Relaxed structures: Cmcm ScGe(010) on P63/mcm Zr5Al3C(10-10)

6 cells of ScGe(010) on 2 of Zr5Al3C(10-10), with [100] along [1-210]; the film is strained by +3.5% and −0.4% in the plane and −0.6% along its normal. The learned potential PET-MAD placed the film on the substrate, for up to three pairs of terminations. DFT then relaxed up to 6 Å on each side of the interface, with the rest of the substrate held and the rest of the film rigid, and the same atoms of each slab alone.

The interface (24 Al, 8 C, 36 Ge, 36 Sc and 40 Zr atoms), relaxed in r2SCAN+rVV10:
144
Lattice="0 8.2969 0 -11.2337 0 0 0 0 40.96" pbc="T T F"
Al -9.831 2.499 6.753
Al -4.214 2.499 6.753
Al -7.023 5.797 6.758
Al -1.407 5.797 6.758
Zr -8.427 0.001 7.251
Zr -2.811 0.001 7.251
Zr -11.227 8.296 7.255
Zr -5.61 8.296 7.255
Zr -7.018 3.215 8.075
Zr -1.401 3.215 8.075
Zr -9.824 5.079 8.075
Zr -4.207 5.079 8.075
Al -7.022 0.798 9.615
Al -1.405 0.798 9.615
Zr -9.827 2.278 9.624
Zr -4.21 2.278 9.624
Zr -7.017 6.014 9.625
Zr -1.4 6.014 9.625
Al -9.827 7.496 9.618
Al -4.21 7.496 9.618
C -8.424 4.147 9.655
C -5.616 4.146 9.657
C -2.807 4.147 9.655
C 0.001 4.146 9.657
Zr -7.019 3.213 11.249
Zr -1.403 3.213 11.249
Zr -9.827 5.08 11.249
Zr -4.21 5.08 11.249
Zr -8.425 0 12.017
Zr -5.617 0 12.017
Zr -2.808 0 12.017
Zr 0 0 12.017
Al -9.829 2.486 12.501
Al -4.213 2.486 12.501
Al -7.021 5.811 12.501
Al -1.404 5.811 12.501
Al -7.021 1.662 13.928
Al -1.404 1.662 13.928
Al -9.829 6.635 13.928
Al -4.213 6.635 13.928
Zr -8.425 4.148 14.412
Zr -5.617 4.148 14.412
Zr -2.808 4.148 14.412
Zr 0 4.148 14.412
Zr -4.213 0.954 15.131
Zr -9.83 0.928 15.209
Zr -7.045 7.349 15.19
Zr -1.381 7.349 15.189
Zr -4.213 6.445 16.749
C -5.636 8.287 16.719
C -2.791 8.287 16.718
C -8.426 0.002 16.838
C -0.001 0.003 16.837
Zr -7.032 1.858 16.753
Zr -1.395 1.858 16.753
Al -4.213 3.438 16.848
Zr -9.83 6.44 16.814
Al -9.831 3.368 16.872
Al -7.007 4.903 16.883
Al -1.418 4.902 16.884
Zr -4.215 0.978 18.203
Zr -9.83 0.947 18.409
Zr -7.008 7.345 18.384
Zr -1.419 7.346 18.382
Zr -8.415 4.006 19.37
Zr -0.01 4.003 19.375
Zr -5.612 4.224 19.404
Zr -2.817 4.225 19.405
Al -6.688 1.62 19.532
Al -1.745 1.621 19.53
Al -4.21 6.827 19.522
Al -9.835 6.58 19.66
Sc -4.223 1.751 21.592
Sc -7.923 5.963 21.849
Sc -0.525 5.963 21.847
Sc -8.065 1.779 21.894
Sc -0.384 1.779 21.898
Ge -9.841 3.927 22.115
Sc -4.226 5.873 22.051
Ge -6.096 8.017 22.1
Ge -2.353 8.016 22.098
Ge -6.124 3.825 22.206
Ge -2.326 3.826 22.209
Ge -9.841 7.975 22.169
Ge -7.951 8.006 24.024
Ge -4.225 8.008 24.025
Ge -0.498 8.006 24.025
Ge -4.225 3.84 24.062
Ge -7.976 3.86 24.056
Ge -0.474 3.86 24.057
Sc -9.841 1.786 24.506
Sc -6.09 1.781 24.47
Sc -2.36 1.78 24.47
Sc -9.842 5.946 24.491
Sc -6.117 5.925 24.527
Sc -2.333 5.925 24.527
Sc -7.97 3.854 26.792
Sc -4.226 3.854 26.792
Sc -0.481 3.854 26.792
Sc -7.97 8.003 26.792
Sc -4.226 8.003 26.792
Sc -0.481 8.003 26.792
Ge -9.842 1.78 27.247
Ge -6.097 1.78 27.247
Ge -2.353 1.78 27.247
Ge -9.842 5.929 27.247
Ge -6.097 5.929 27.247
Ge -2.353 5.929 27.247
Ge -7.97 1.78 29.047
Ge -4.225 1.78 29.047
Ge -0.48 1.78 29.047
Ge -7.97 5.929 29.047
Ge -4.225 5.929 29.047
Ge -0.48 5.929 29.047
Sc -9.842 3.854 29.502
Sc -6.098 3.854 29.502
Sc -2.353 3.854 29.502
Sc -9.842 8.003 29.502
Sc -6.098 8.003 29.502
Sc -2.353 8.003 29.502
Sc -7.979 1.781 31.775
Sc -4.234 1.781 31.775
Sc -0.49 1.781 31.775
Sc -7.979 5.929 31.775
Sc -4.234 5.929 31.775
Sc -0.49 5.929 31.775
Ge -9.85 3.855 32.243
Ge -6.106 3.855 32.243
Ge -2.361 3.855 32.243
Ge -9.85 8.004 32.243
Ge -6.106 8.004 32.243
Ge -2.361 8.004 32.243
Ge -7.98 3.86 34.127
Ge -4.236 3.86 34.127
Ge -0.491 3.86 34.127
Ge -7.98 8.008 34.127
Ge -4.236 8.008 34.127
Ge -0.491 8.008 34.127
Sc -9.852 1.787 34.334
Sc -6.108 1.787 34.334
Sc -2.363 1.787 34.334
Sc -9.852 5.935 34.334
Sc -6.108 5.935 34.334
Sc -2.363 5.935 34.334

The strained slab of Cmcm ScGe(010) alone (36 Ge and 36 Sc atoms), relaxed in r2SCAN+rVV10:
72
Lattice="0 8.2969 0 -11.2337 0 0 0 0 25.6" pbc="T T F"
Sc -7.984 1.785 6.611
Sc -4.235 1.786 6.612
Sc -0.494 1.785 6.613
Sc -7.983 5.933 6.611
Sc -4.238 5.935 6.612
Sc -0.495 5.935 6.612
Ge -9.854 3.859 6.82
Ge -6.11 3.857 6.823
Ge -2.366 3.858 6.82
Ge -9.855 8.007 6.822
Ge -6.111 8.006 6.823
Ge -2.366 8.009 6.821
Ge -7.981 3.854 8.705
Ge -4.235 3.854 8.705
Ge -0.492 3.854 8.705
Ge -7.981 8.002 8.706
Ge -4.236 8.002 8.706
Ge -0.492 8.002 8.706
Sc -9.852 1.779 9.173
Sc -6.108 1.78 9.172
Sc -2.365 1.779 9.174
Sc -9.855 5.927 9.173
Sc -6.109 5.926 9.172
Sc -2.365 5.928 9.172
Sc -7.974 3.853 11.448
Sc -4.229 3.853 11.448
Sc -0.485 3.853 11.448
Sc -7.974 8.001 11.448
Sc -4.229 8.001 11.448
Sc -0.485 8.001 11.448
Ge -9.846 1.779 11.902
Ge -6.101 1.779 11.902
Ge -2.357 1.779 11.902
Ge -9.846 5.927 11.902
Ge -6.101 5.927 11.902
Ge -2.357 5.927 11.902
Ge -7.973 1.779 13.703
Ge -4.229 1.779 13.703
Ge -0.484 1.779 13.703
Ge -7.973 5.927 13.703
Ge -4.229 5.927 13.703
Ge -0.484 5.927 13.703
Sc -9.846 3.853 14.158
Sc -6.102 3.853 14.158
Sc -2.357 3.853 14.158
Sc -9.846 8.001 14.158
Sc -6.102 8.001 14.158
Sc -2.357 8.001 14.158
Sc -7.983 1.779 16.431
Sc -4.238 1.779 16.431
Sc -0.494 1.779 16.431
Sc -7.983 5.928 16.431
Sc -4.238 5.928 16.431
Sc -0.494 5.928 16.431
Ge -9.854 3.854 16.899
Ge -6.109 3.854 16.899
Ge -2.365 3.854 16.899
Ge -9.854 8.002 16.899
Ge -6.109 8.002 16.899
Ge -2.365 8.002 16.899
Ge -7.984 3.858 18.782
Ge -4.239 3.858 18.782
Ge -0.495 3.858 18.782
Ge -7.984 8.007 18.782
Ge -4.239 8.007 18.782
Ge -0.495 8.007 18.782
Sc -9.856 1.785 18.989
Sc -6.112 1.785 18.989
Sc -2.367 1.785 18.989
Sc -9.856 5.934 18.989
Sc -6.112 5.934 18.989
Sc -2.367 5.934 18.989
